Relaxed structures: amorphous Zr56Ti33Si11

A learned potential made each cell by melting and quenching, and DFT then relaxed it at 0 K.

A cell of the glass, with its volume free (11 Si, 33 Ti and 56 Zr atoms), relaxed in r2SCAN:
100
Lattice="12.6528 0 0 0 12.6528 0 0 0 12.6528" pbc="T T T"
Zr 1.225 0.802 0.192
Ti 1.229 10.373 0.203
Ti 11.109 10.987 0.434
Ti 3.569 11.774 0.379
Zr 3.852 6.624 0.461
Zr 6.881 5.347 0.558
Zr 6.131 8.946 0.557
Zr 6.517 2.147 0.812
Ti 3.561 3.548 1.076
Zr 10.993 7.909 1.083
Ti 8.595 9.999 1.119
Ti 9.78 5.237 1.417
Zr 8.822 0.241 1.543
Ti 11.126 2.859 1.813
Zr 0.1 5.408 1.849
Ti 8.113 7.314 2.186
Zr 3.443 9.477 2.223
Zr 4.178 0.868 2.329
Ti 1.147 2.778 2.432
Zr 11.583 0.304 2.618
Zr 6.204 11.218 2.675
Zr 1.501 11.806 2.731
Zr 0.619 8.527 2.824
Zr 5.633 4.127 2.989
Ti 2.707 5.283 3.135
Zr 5.332 7.245 3.061
Zr 8.651 3.134 3.21
Zr 10.501 10.097 3.32
Ti 6.609 1.292 3.85
Ti 3.329 2.765 3.926
Zr 10.47 6.933 4.001
Ti 11.525 3.886 4.329
Ti 7.62 5.777 4.445
Zr 7.742 8.959 4.441
Si 0.47 6.235 4.528
Ti 8.462 11.839 4.531
Si 2.036 9.933 4.748
Ti 0.586 1.388 4.767
Zr 3.006 7.475 4.931
Zr 3.117 12.418 5.04
Zr 10.293 1.241 5.143
Zr 12.418 11.422 5.428
Si 6.83 3.535 5.472
Zr 1.565 3.844 5.679
Si 5.849 7.285 5.66
Ti 5.978 12.082 5.686
Zr 4.514 4.896 5.777
Zr 4.779 9.766 5.787
Ti 0.098 8.468 5.871
Ti 4.908 1.903 6.042
Si 8.915 7.032 6.333
Ti 7.703 1.308 6.442
Zr 9.234 4.232 6.435
Zr 10.14 9.466 6.394
Zr 11.537 5.914 6.799
Ti 11.647 2.873 7.185
Zr 1.885 6.31 7.264
Ti 6.908 5.753 7.529
Ti 7.127 8.556 7.561
Zr 2.323 9.715 7.627
Zr 8.04 11.263 7.649
Si 3.787 12.198 7.553
Zr 0.891 0.493 7.73
Ti 4.542 7.599 7.79
Ti 10.642 0.036 7.947
Zr 3.119 2.374 8.192
Ti 12.409 10.349 8.163
Ti 6.137 3.138 8.293
Zr 6.053 0.482 8.774
Ti 8.862 2.179 8.758
Ti 4.247 4.995 8.765
Zr 12.562 7.522 8.978
Zr 9.474 7.572 8.994
Zr 5.298 10.196 8.962
Zr 0.638 4.289 9.137
Ti 10.465 4.509 9.092
Si 10.132 10.427 9.221
Ti 11.28 1.924 9.906
Zr 2.853 7.121 10.007
Zr 7.867 4.808 10.224
Zr 6.053 7.139 10.249
Zr 2.753 11.97 10.165
Si 1.41 1.756 10.259
Si 1.217 9.537 10.346
Zr 12.317 11.937 10.555
Si 6.991 2.076 10.716
Zr 7.932 9.829 10.731
Zr 9.102 12.611 10.806
Ti 11.242 9.074 11.103
Zr 4.161 1.686 11.325
Zr 2.428 4.376 11.254
Ti 5.191 4.261 11.433
Zr 11.215 5.955 11.351
Zr 3.85 9.419 11.455
Zr 9.312 2.994 12.03
Zr 8.639 7.344 12.016
Zr 6.198 11.914 11.953
Zr 12.497 3.34 12.147
Zr 1.034 7.452 12.312
Si 11.006 0.921 12.52

A cell of the glass, with its volume free (11 Si, 33 Ti and 56 Zr atoms), relaxed in r2SCAN:
100
Lattice="12.6312 0 0 0 12.6312 0 0 0 12.6312" pbc="T T T"
Zr 7.161 8.919 0.196
Zr 0.706 9.51 0.297
Zr 11.945 2.905 0.579
Zr 2.937 12.114 0.632
Zr 2.185 4.704 0.846
Zr 6.887 1.104 0.997
Zr 8.358 3.75 0.99
Zr 12.237 6.572 1.016
Si 2.306 7.481 1.122
Zr 9.264 11.035 1.139
Ti 1.909 1.986 1.795
Ti 9.366 7.293 1.84
Zr 5.259 3.935 1.883
Si 5.229 8.414 2.031
Zr 9.963 1.312 2.103
Si 4.356 1.315 2.171
Zr 5.536 11.263 2.239
Ti 6.795 6.351 2.32
Zr 0.286 12.305 2.362
Ti 11.444 9.303 2.524
Zr 10.45 4.559 2.606
Zr 2.94 9.708 2.821
Ti 3.768 6.253 2.911
Si 7.967 12.319 3.142
Zr 7.794 9.354 3.35
Zr 0.733 4.92 3.55
Si 11.394 6.903 3.643
Ti 1.299 7.662 3.604
Zr 12.276 2.193 3.933
Ti 7.864 4.127 3.913
Zr 10.507 11.537 4.03
Zr 6.194 1.609 4.07
Zr 3.005 0.111 4.189
Zr 3.275 3.198 4.223
Ti 5.037 7.856 4.633
Zr 0.74 10.465 4.637
Ti 5.472 5.123 4.717
Zr 8.503 6.789 4.656
Zr 9.202 1.759 5.022
Ti 10.487 8.902 5.187
Zr 4.977 10.615 5.28
Zr 10.769 4.816 5.423
Si 2.82 5.968 5.48
Zr 7.79 11.509 5.663
Ti 0.518 0.411 5.852
Ti 2.624 8.704 6.018
Si 6.859 3.224 6.16
Zr 0.944 3.798 6.322
Zr 0.111 7.078 6.278
Zr 5.263 0.835 6.734
Ti 10.65 12.218 6.742
Si 2.65 1.6 6.809
Zr 6.993 8.549 6.92
Ti 2.756 11.584 6.933
Ti 7.069 5.765 7.02
Zr 4.106 3.983 7.216
Zr 11.272 2.103 7.347
Ti 9.837 7.068 7.346
Zr 12.475 9.966 7.308
Ti 9.1 3.884 7.403
Ti 4.415 7.044 7.514
Zr 8.203 1.08 7.716
Si 4.362 9.708 7.765
Zr 9.539 10.014 7.863
Ti 1.93 6.022 8.448
Zr 6.602 11.224 8.401
Zr 11.732 5.063 8.557
Zr 0.9 0.097 8.744
Ti 6.544 3.581 8.691
Ti 1.659 3.163 8.9
Ti 4.071 1.831 9.124
Zr 2.037 9.179 9.172
Ti 8.702 5.549 9.401
Zr 10.581 0.255 9.624
Ti 6.044 6.195 9.732
Zr 11.69 7.647 9.734
Zr 8.532 8.26 9.776
Zr 3.888 11.75 9.913
Zr 5.633 9.036 10.045
Ti 8.982 3.076 10.069
Si 3.661 7.177 10.097
Ti 11.723 10.312 10.138
Ti 11.757 2.708 10.196
Ti 3.658 4.546 10.252
Zr 6.753 1.098 10.404
Zr 8.649 11.233 10.892
Ti 0.787 4.511 11.042
Si 1.487 11.244 11.023
Zr 1.524 1.542 11.363
Ti 1.489 7.022 11.354
Zr 6.46 3.963 11.488
Zr 10.484 5.213 11.683
Ti 5.927 11.486 11.886
Ti 9.414 1.378 12.075
Ti 7.886 6.402 12.074
Zr 4.205 2.074 12.152
Zr 3.713 9.439 12.223
Zr 10.431 8.615 12.282
Zr 11.814 12.227 12.285
Zr 4.739 6.459 12.528

A cell of the glass, with its volume free (11 Si, 33 Ti and 56 Zr atoms), relaxed in r2SCAN:
100
Lattice="12.6407 0 0 0 12.6407 0 0 0 12.6407" pbc="T T T"
Zr 0.465 3.245 0.243
Ti 12.059 11.043 0.403
Zr 4.549 0.297 0.47
Zr 7.456 1.211 0.515
Zr 5.501 5.753 0.697
Zr 2.627 5.068 0.999
Si 4.751 3.026 1.216
Zr 2.094 11.077 1.318
Si 0.215 0.665 1.411
Ti 9.855 3.522 1.383
Ti 9.096 6.221 1.452
Zr 0.997 8.085 1.531
Zr 4.791 9.874 1.458
Zr 7.294 8.295 1.716
Zr 10.295 9.016 1.785
Ti 2.486 1.864 1.972
Ti 7.16 3.947 1.96
Zr 11.995 5.573 1.983
Zr 7.202 11.423 2.42
Zr 10.414 12.089 2.413
Zr 4.083 7.227 2.718
Si 12.525 10.105 2.87
Si 1.427 3.943 3.233
Zr 8.547 1.529 3.27
Zr 5.534 1.567 3.423
Zr 11.842 2.309 3.376
Zr 3.545 12.189 3.433
Zr 4.274 4.257 3.75
Ti 9.44 4.951 3.813
Ti 6.866 6.131 3.876
Ti 12.177 7.762 4.033
Zr 0.644 12.42 4.039
Zr 2.325 9.461 4.103
Zr 6.088 8.961 4.315
Zr 9.244 7.94 4.467
Ti 7.25 3.512 4.747
Zr 1.931 6.342 4.66
Ti 2.245 1.886 4.829
Zr 8.565 10.955 4.939
Si 10.506 0.379 5.012
Zr 12.085 4.766 5.152
Zr 5.549 11.645 5.229
Zr 11.462 10.26 5.383
Ti 4.766 6.668 5.567
Ti 7.647 0.933 5.932
Zr 9.785 2.86 6.196
Ti 2.384 11.818 6.214
Zr 8.446 5.679 6.414
Zr 4.751 1.582 6.607
Zr 12.478 1.492 6.693
Ti 5.624 4.321 6.7
Ti 11.205 7.218 6.739
Zr 4.045 9.32 6.728
Zr 2.166 3.704 6.768
Zr 1.124 8.763 6.816
Si 9.374 9.458 7.086
Zr 6.809 8.248 7.269
Si 0.846 5.995 7.402
Si 0.197 11.491 7.527
Zr 10.013 12.182 7.646
Zr 7.094 11.471 7.701
Ti 3.461 5.988 7.786
Ti 11.527 4.372 7.928
Si 4.314 11.881 7.87
Zr 7.257 2.412 8.427
Ti 2.296 0.932 8.562
Ti 9.324 7.416 8.717
Zr 11.544 9.443 8.892
Zr 4.159 3.268 9.056
Zr 2.266 10.589 9.053
Ti 10.077 1.964 9.164
Zr 8.998 4.704 9.178
Zr 6.28 5.873 9.265
Ti 3.994 8.027 9.31
Ti 5.633 10.15 9.391
Ti 11.84 6.521 9.492
Ti 1.4 7.787 9.678
Ti 8.638 9.965 9.661
Zr 0.057 2.432 9.919
Zr 1.552 4.777 9.861
Zr 5.181 0.584 10.14
Zr 11.895 12.083 10.103
Ti 8.314 0.104 10.282
Ti 4.033 5.593 10.836
Ti 8.643 2.755 11.212
Ti 5.91 3.33 11.401
Zr 5.811 8.126 11.373
Si 1.16 10.1 11.447
Ti 3.908 10.667 11.403
Zr 10.817 4.74 11.534
Zr 8.777 7.76 11.533
Zr 1.682 0.338 11.627
Ti 3.18 2.724 11.688
Zr 11.657 8.368 11.754
Ti 7.807 5.167 11.935
Zr 6.877 10.837 11.994
Si 0.614 6.161 12.055
Ti 9.727 10.9 12.066
Zr 2.921 7.929 12.193
Zr 10.692 1.162 12.381

A cell of the glass, with its volume free (11 Si, 33 Ti and 56 Zr atoms), relaxed in r2SCAN:
100
Lattice="12.6459 0 0 0 12.6459 0 0 0 12.6459" pbc="T T T"
Si 4.11 2.116 0.185
Zr 0.166 11.537 0.164
Ti 9.784 0.151 0.329
Ti 0.468 4.489 0.441
Ti 12.427 7.53 0.4
Zr 5.226 9.853 0.511
Zr 10.063 3.316 0.564
Ti 1.789 1.761 1.047
Si 2.209 6.613 1.004
Zr 6.273 3.44 1.08
Ti 4.943 6.19 1.327
Zr 8.031 10.73 1.451
Zr 2.854 11.583 1.889
Ti 7.744 1.025 2.028
Zr 11.823 1.139 1.963
Si 11.095 5.344 2.147
Ti 10.793 10.676 2.231
Zr 3.139 4.051 2.335
Zr 8.314 5.441 2.258
Zr 0.78 9.254 2.325
Zr 10.074 7.919 2.513
Zr 3.8 8.509 2.52
Ti 4.683 1.18 2.609
Ti 7.001 8.213 2.622
Zr 0.262 3.606 3.138
Zr 5.535 10.933 3.342
Zr 0.512 6.669 3.476
Zr 9.632 3.076 3.589
Zr 9.755 12.642 3.735
Ti 2.079 1.369 3.776
Zr 0.315 11.74 3.837
Zr 5.868 5.655 3.866
Ti 6.806 2.386 3.963
Ti 3.236 6.38 4.192
Ti 8.526 9.768 4.368
Ti 11.597 9.158 4.547
Ti 8.292 7.044 4.673
Zr 4.209 3.216 4.93
Zr 2.694 9.898 4.944
Zr 10.867 5.435 5.137
Ti 5.501 8.313 5.118
Zr 7.175 12.311 5.291
Zr 11.921 1.945 5.473
Zr 4.009 0.278 5.711
Zr 7.652 4.322 5.779
Zr 1.39 4.519 5.755
Ti 8.965 1.734 6.134
Zr 10.395 11.251 6.093
Si 5.198 10.605 6.247
Si 1.985 1.954 6.329
Ti 1.91 7.302 6.324
Si 6.207 2.004 6.561
Zr 4.442 5.87 6.735
Ti 9.982 8.14 6.69
Zr 0.737 12.224 6.723
Ti 7.077 6.936 7.065
Zr 0.172 9.351 7.152
Ti 10.532 3.507 7.588
Zr 7.574 9.743 7.56
Zr 12.186 6.236 7.823
Si 8.474 12.313 7.759
Zr 3.946 3.018 7.938
Ti 9.215 5.587 8.011
Zr 3.007 10.721 7.992
Ti 5.003 8.577 8.068
Ti 10.843 0.729 8.237
Ti 6.563 4.409 8.385
Si 2.022 5.174 8.414
Zr 5.714 12.395 8.422
Zr 0.467 2.762 8.454
Ti 2.656 0.758 8.697
Ti 7.88 2.052 8.667
Zr 10.341 10.384 8.839
Zr 2.5 7.934 9.123
Ti 4.278 5.412 9.614
Zr 9.304 7.802 9.668
Zr 0.607 11.339 9.71
Ti 6.589 6.96 9.786
Zr 12.249 8.296 10.166
Zr 10.063 2.336 10.389
Zr 11.617 4.88 10.39
Ti 4.576 10.415 10.403
Zr 8.228 12.332 10.432
Zr 5.563 2.562 10.574
Zr 2.34 3.161 10.72
Si 10.928 12.263 10.756
Zr 8.241 4.609 10.918
Ti 1.506 6.191 10.952
Zr 7.248 9.596 10.957
Zr 0 1.617 11.458
Zr 4.367 7.553 11.518
Zr 2.871 12.62 11.464
Si 5.79 5.242 11.673
Zr 2.044 9.312 12.025
Zr 10.361 9.748 12.05
Si 7.917 1.96 12.064
Ti 3.46 4.598 12.347
Zr 10.066 6.476 12.433
Zr 5.929 0.043 12.561
Ti 7.269 7.165 12.607

A cell of the glass, with its volume free (11 Si, 33 Ti and 56 Zr atoms), relaxed in r2SCAN:
100
Lattice="12.6348 0 0 0 12.6348 0 0 0 12.6348" pbc="T T T"
Zr 5.143 10.766 0.102
Zr 11.057 5.957 0.472
Ti 11.862 2.799 0.658
Ti 12.146 9.008 0.789
Zr 2.233 10.428 0.83
Ti 9.184 3.578 0.892
Zr 0.367 0.16 0.974
Ti 9.645 8.522 1.042
Zr 4.156 1.242 1.109
Zr 3.839 4.501 1.15
Ti 1.001 5.048 1.168
Ti 5.918 6.913 1.223
Zr 7.775 12.09 1.174
Ti 6.874 2.149 2.123
Zr 7.179 9.507 2.134
Zr 8.61 6.144 2.327
Zr 1.632 7.839 2.295
Si 4.402 9.033 2.265
Zr 10.325 1.242 2.36
Zr 1.545 2.714 2.716
Ti 6.247 4.823 2.994
Ti 3.97 6.562 3.126
Zr 11.416 4.303 3.199
Zr 0.088 10.449 3.183
Zr 9.973 10.825 3.196
Zr 11.316 7.332 3.266
Zr 5.266 11.628 3.321
Zr 2.413 12.382 3.28
Si 8.777 3.513 3.484
Zr 4.589 2.673 3.757
Si 8.902 8.359 4.056
Zr 8.088 0.681 4.236
Zr 1.582 5.555 4.275
Zr 6.202 7.681 4.316
Zr 12.445 0.815 4.393
Zr 3.222 9.169 4.725
Ti 7.536 10.623 4.849
Si 0.567 8.341 4.867
Zr 9.181 5.812 5.335
Ti 7.055 3.462 5.409
Si 0.257 3.398 5.487
Zr 4.453 5.178 5.566
Zr 2.553 1.727 5.728
Zr 10.238 2.759 5.716
Si 3.414 11.682 5.752
Zr 5.644 0.613 6.032
Ti 12.095 5.983 6.024
Zr 10.815 9.121 5.991
Zr 10.31 12.212 6.043
Zr 0.784 11.035 6.198
Ti 5.501 10.334 6.642
Zr 7.816 8.54 6.746
Ti 1.86 7.407 6.812
Si 8.132 1.605 6.869
Ti 4.712 7.69 6.946
Ti 1.959 4.621 7.051
Ti 6.625 5.715 7.138
Zr 0.107 1.212 7.482
Zr 5.059 3.012 7.623
Ti 3.064 9.838 7.71
Zr 7.829 11.597 7.742
Ti 8.678 4.169 7.91
Zr 10.261 7.258 8.007
Zr 3.218 0.343 8.224
Zr 11.613 3.923 8.179
Ti 0.252 8.881 8.639
Ti 9.98 1.447 8.733
Ti 4.163 5.282 8.707
Zr 10.895 11.081 8.907
Si 1.069 11.458 8.943
Ti 0.476 5.971 9.001
Zr 5.772 9.147 9.318
Si 8.632 9.379 9.252
Zr 7.28 1.736 9.443
Zr 1.932 2.983 9.357
Ti 7.856 6.839 9.364
Zr 2.739 7.585 9.453
Si 6.639 4.417 9.641
Zr 5.454 12.102 9.941
Ti 10.562 5.946 10.176
Ti 3.154 10.161 10.477
Zr 12.418 0.911 10.567
Ti 9.297 3.664 10.623
Ti 8.257 11.607 10.676
Zr 4.428 2.765 10.761
Ti 10.651 8.681 10.863
Zr 5.331 6.467 10.952
Ti 12.237 3.979 11.054
Ti 0.344 10.348 11.097
Ti 2.38 5.188 11.198
Zr 2.687 0.073 11.301
Zr 0.652 7.409 11.544
Zr 7.443 8.947 11.767
Zr 9.554 1.209 11.857
Zr 8.256 6.146 11.967
Ti 6.514 1.171 12.082
Si 1.801 2.699 12.315
Zr 6.531 3.961 12.481
Zr 3.497 7.88 12.564
Zr 10.507 11.1 12.633

A cell of the glass, with its volume free (11 Si, 33 Ti and 56 Zr atoms), relaxed in r2SCAN:
100
Lattice="12.6428 0 0 0 12.6428 0 0 0 12.6428" pbc="T T T"
Zr 1.797 10.39 0.022
Zr 3.816 1.378 0.307
Zr 5.719 4.005 0.251
Ti 9.532 7.609 0.262
Zr 9.226 4.718 0.47
Zr 7.741 2.047 0.685
Ti 11.908 3.369 0.676
Zr 2.258 3.976 0.914
Zr 10.589 0.871 1.129
Ti 10.101 10.489 1.067
Zr 1.906 7.064 1.23
Ti 4.467 8.427 1.436
Ti 6.695 6.542 1.534
Zr 7.389 9.618 1.572
Si 4.214 5.698 1.992
Zr 11.835 8.313 2.012
Ti 3.004 12.068 2.028
Zr 12.622 11.548 2.052
Si 8.358 12.193 2.197
Zr 5.639 0.534 2.261
Si 7.567 4.233 2.638
Ti 12.231 5.345 2.659
Si 5.115 10.548 2.811
Zr 0.337 1.941 2.952
Zr 9.15 6.471 3.028
Zr 2.272 9.54 3.025
Si 3.053 1.884 3.066
Zr 10.106 3.193 3.106
Ti 4.998 3.493 3.201
Ti 2.258 4.569 3.592
Zr 7.624 1.742 3.923
Si 0.933 7.3 3.866
Zr 9.435 9.57 3.857
Ti 10.415 12.451 3.865
Zr 6.6 8.499 4.204
Zr 3.617 7.122 4.289
Ti 1.813 12.288 4.345
Ti 6.158 5.615 4.504
Zr 12.2 10.027 4.695
Zr 7.192 11.581 4.66
Zr 11.081 6.95 4.968
Zr 4.697 0.864 5.132
Zr 11.699 3.872 5.288
Zr 4.221 10.287 5.352
Si 5.902 3.249 5.662
Ti 12.383 0.48 5.837
Zr 2.006 2.403 5.761
Zr 8.57 4.278 5.777
Zr 9.909 1.525 6.092
Ti 3.816 4.764 6.136
Zr 1.043 5.707 6.176
Zr 1.694 8.843 6.288
Ti 5.374 7.527 6.511
Zr 8.399 7.378 6.615
Zr 9.748 11.029 6.552
Ti 6.672 10.007 7.021
Zr 2.207 11.973 7.093
Zr 7.213 1.336 7.184
Si 12.363 10.824 7.317
Ti 6.22 5.057 7.449
Zr 11.563 8.253 7.521
Ti 12.33 2.893 7.74
Ti 10.978 5.404 7.742
Ti 5.097 12.263 7.866
Zr 4.572 2.457 8.034
Zr 2.991 7.009 8.267
Zr 4.027 9.809 8.335
Ti 9.565 2.877 8.416
Ti 2.147 4.199 8.488
Si 8.473 5.461 8.612
Si 8.601 9.396 8.571
Zr 11.739 0.318 8.905
Zr 1.818 1.461 9.084
Zr 6.437 7.681 9.206
Zr 8.639 12.254 9.173
Ti 0.212 6.45 9.432
Ti 10.795 10.28 9.509
Ti 4.728 5.113 9.573
Zr 1.006 10.072 9.609
Zr 9.965 7.338 9.912
Ti 6.207 10.641 9.892
Zr 7.262 3.461 10.077
Ti 10.14 4.594 10.382
Zr 3.363 11.991 10.444
Zr 6.056 0.837 10.649
Zr 0.105 3.425 10.558
Zr 3.458 3.101 10.915
Ti 2.117 5.712 10.999
Zr 3.428 8.613 11.039
Zr 9.963 1.763 11.078
Zr 8.503 9.532 11.337
Ti 7.453 6.184 11.351
Ti 11.437 11.585 11.606
Ti 12.101 8.67 11.674
Si 6.061 8.384 11.995
Ti 4.502 6.223 12.112
Ti 8.402 12.092 12.175
Zr 0.836 0.912 12.29
Zr 12.005 6.063 12.411
Zr 5.117 10.996 12.629
